Relaxed crystal structures

CaCuGe2O6 (C2/c), relaxed in r2SCAN+U+rVV10:
{"group": "C2/c", "cell": {"a": 10.236, "b": 8.987, "c": 5.353, "beta": 107.15}, "sites": [["Ca", "4e", 0, 0.1952, 0.25], ["Cu", "4e", 0, 0.5944, 0.25], ["Ge", "8f", 0.2181, 0.0994, 0.7857], ["O", "8f", 0.1049, 0.4051, 0.1185], ["O", "8f", 0.1431, 0.2644, 0.6599], ["O", "8f", 0.1419, 0.029, 0.0216]]}

CuGeO3 (Pmmn), relaxed in r2SCAN+U+rVV10:
{"group": "Pmmn", "origin": 2, "cell": {"a": 14.322, "b": 2.95, "c": 8.952}, "sites": [["Cu", "2b", 0.25, 0.75, 0.6097], ["Cu", "4f", 0.4011, 0.75, 0.0003], ["Ge", "2a", 0.25, 0.25, 0.2255], ["Ge", "4f", 0.4522, 0.25, 0.6825], ["O", "2b", 0.25, 0.75, 0.3354], ["O", "4f", 0.5107, 0.75, 0.6297], ["O", "4f", 0.3376, 0.25, 0.6177], ["O", "4f", 0.3488, 0.25, 0.1119], ["O", "4f", 0.4508, 0.25, 0.88]]}

CuGeO3 (C2/m), relaxed in r2SCAN+U+rVV10:
{"group": "C2/m", "cell": {"a": 22.993, "b": 2.95, "c": 10.996, "beta": 98.15}, "sites": [["Cu", "2a", 0, 0, 0], ["Cu", "2c", 0, 0, 0.5], ["Cu", "4i", 0.1898, 0, 0.3034], ["Cu", "4i", 0.2037, 0, 0.8065], ["Ge", "4i", 0.0403, 0.5, 0.2617], ["Ge", "4i", 0.1535, 0.5, 0.034], ["Ge", "4i", 0.1559, 0.5, 0.5505], ["O", "4i", 0.0843, 0, 0.2743], ["O", "4i", 0.1103, 0, 0.0162], ["O", "4i", 0.113, 0, 0.5528], ["O", "4i", -0.0003, 0.5, 0.1161], ["O", "4i", 0.0005, 0.5, 0.3844], ["O", "4i", 0.193, 0.5, 0.1828], ["O", "4i", 0.1901, 0.5, 0.4193], ["O", "4i", 0.205, 0.5, 0.6883], ["O", "4i", 0.1978, 0.5, 0.9182]]}

CuGeO3 (C2/m), relaxed in r2SCAN+U+rVV10:
{"group": "C2/m", "cell": {"a": 19.341, "b": 2.942, "c": 17.346, "beta": 88.49}, "sites": [["Cu", "4i", 0.0674, 0, 0.7357], ["Cu", "4i", 0.8694, 0, 0.9739], ["Cu", "4i", 0.6578, 0, 0.19], ["Cu", "4i", 0.7384, 0, 0.42], ["Ge", "4i", 0.0039, 0.5, 0.8907], ["Ge", "4i", 0.7972, 0.5, 0.1254], ["Ge", "4i", 0.6011, 0.5, 0.345], ["Ge", "4i", 0.8887, 0.5, 0.4257], ["O", "4i", 0.0399, 0, 0.9307], ["O", "4i", 0.8272, 0, 0.1714], ["O", "4i", 0.5557, 0, 0.3709], ["O", "4i", 0.9245, 0, 0.4634], ["O", "4i", 0.1036, 0.5, 0.675], ["O", "4i", 0.0266, 0.5, 0.7936], ["O", "4i", 0.9153, 0.5, 0.915], ["O", "4i", 0.8252, 0.5, 0.0293], ["O", "4i", 0.7068, 0.5, 0.1358], ["O", "4i", 0.6139, 0.5, 0.2444], ["O", "4i", 0.682, 0.5, 0.3869], ["O", "4i", 0.7994, 0.5, 0.4496]]}

CuGeO3 (I41/amd), relaxed in r2SCAN+U+rVV10:
{"group": "I4_1/amd", "origin": 2, "cell": {"a": 5.735, "c": 27.32}, "sites": [["Cu", "16h", 0, -0.003, 0.8293], ["Ge", "8e", 0, 0.25, 0.0496], ["Ge", "8e", 0, 0.25, 0.4503], ["O", "16h", 0, -0.0007, 0.2617], ["O", "16h", 0, 0.5152, 0.0821], ["O", "16h", 0, 0.0151, 0.5814]]}

CuGeO3 (C2/m), relaxed in r2SCAN+U+rVV10:
{"group": "C2/m", "cell": {"a": 23.96, "b": 2.948, "c": 11.024, "beta": 70.91}, "sites": [["Cu", "2a", 0, 0, 0], ["Cu", "2c", 0, 0, 0.5], ["Cu", "4i", 0.1933, 0, 0.1109], ["Cu", "4i", 0.1989, 0, 0.6076], ["Ge", "4i", 0.0398, 0.5, 0.2213], ["Ge", "4i", 0.1551, 0.5, 0.8845], ["Ge", "4i", 0.1537, 0.5, 0.3921], ["O", "4i", 0.0842, 0, 0.1895], ["O", "4i", 0.1115, 0, 0.912], ["O", "4i", 0.1105, 0, 0.4342], ["O", "4i", -0.0011, 0.5, 0.1169], ["O", "4i", -0.0003, 0.5, 0.3841], ["O", "4i", 0.197, 0.5, 0.9884], ["O", "4i", 0.1917, 0.5, 0.228], ["O", "4i", 0.1992, 0.5, 0.4887], ["O", "4i", 0.1969, 0.5, 0.7223]]}

CuGeO3 (C2/m), relaxed in r2SCAN+U:
{"group": "C2/m", "cell": {"a": 23.706, "b": 2.951, "c": 10.982, "beta": 98.05}, "sites": [["Cu", "2a", 0, 0, 0], ["Cu", "2c", 0, 0, 0.5], ["Cu", "4i", 0.1895, 0, 0.3028], ["Cu", "4i", 0.2051, 0, 0.8065], ["Ge", "4i", 0.0416, 0.5, 0.2622], ["Ge", "4i", 0.1545, 0.5, 0.0332], ["Ge", "4i", 0.1575, 0.5, 0.5522], ["O", "4i", 0.0841, 0, 0.2746], ["O", "4i", 0.1126, 0, 0.0152], ["O", "4i", 0.1161, 0, 0.5569], ["O", "4i", 0.0021, 0.5, 0.1165], ["O", "4i", 0.0029, 0.5, 0.3855], ["O", "4i", 0.1928, 0.5, 0.1824], ["O", "4i", 0.189, 0.5, 0.4184], ["O", "4i", 0.2066, 0.5, 0.688], ["O", "4i", 0.198, 0.5, 0.9179]]}
